Li2WF6 (P-31m)

This crystal was derived from Li2WF6 (P-31m; itself a constructed crystal) by rearranging the Li and W atoms into a pattern of space group P-31m.

r2SCAN: meta-GGA DFT (VASP), gave the structure
PBEsol: plane-wave DFT (VASP), relaxed for itself

Computing times, on virtual CPUs of a shared Intel Xeon server
Method | k-points | One run
r2SCAN (VASP) | 7×7×4 | 4.8 min on 6 CPUs
PBEsol (VASP) | 7×7×4 | 4 min on 2 CPUs
OFR2 (VASP) | 7×7×4 | 3.9 min on 4 CPUs
One run is the wall time to compute the 18-atom cell from scratch, at fixed geometry with those k-points, plus any analysis of its bands, orbitals and charges, which differs between methods.

The cell's proportions changed by 59% as it relaxed. A machine-learned potential finds that this structure, once disturbed, distorts and gains at least 357 meV per atom. The density of states is a broadened average over interpolated bands, and can be 20% or more from the value at the Fermi level itself. A review of the runs doubts the density of states, as the average over energy may be far from the value at the Fermi level itself, and can even change the other way.

The crystal is trigonal (P-31m). Its primitive cell in fractional coordinates:
a, b, c = 5.742, 5.742, 6.744 Å; α, β, γ = 90°, 90°, 120°
Li 0.3333 0.6667 0
Li 0.6667 0.3333 0
Li 0 0 0.1884
Li 0 0 0.8116
W 0.3333 0.6667 0.5
W 0.6667 0.3333 0.5
F 0.3383 0 0.1673
F 0.3397 0 0.5953
F 0.6603 0 0.4047
F 0.6617 0 0.8327
F 0 0.3383 0.1673
F 0 0.3397 0.5953
F 0 0.6603 0.4047
F 0 0.6617 0.8327
F 0.6617 0.6617 0.1673
F 0.6603 0.6603 0.5953
F 0.3397 0.3397 0.4047
F 0.3383 0.3383 0.8327

At 0 K, the machine-learned potential PET-MAD-S 1.6 finds it unstable, with imaginary vibration at the zone centre (down to 165i cm⁻¹). In r2SCAN another ordering, of space group P-31m, lies 505 meV/atom lower.

Property | Method and value
Formation energy (eV/atom) | r2SCAN gives −2.270, PBEsol gives −2.086
Volume per atom (Å³) | r2SCAN gives 10.70, PBEsol gives 10.71
Density of states within 0.4 eV of E_F (states/eV per atom) | r2SCAN gives 0.58, PBEsol gives 0.59

It has no band gap in r2SCAN, and the states at the Fermi level are mainly W d. The hybrid HSE06 in the program VASP has no result, as it failed a test of convergence.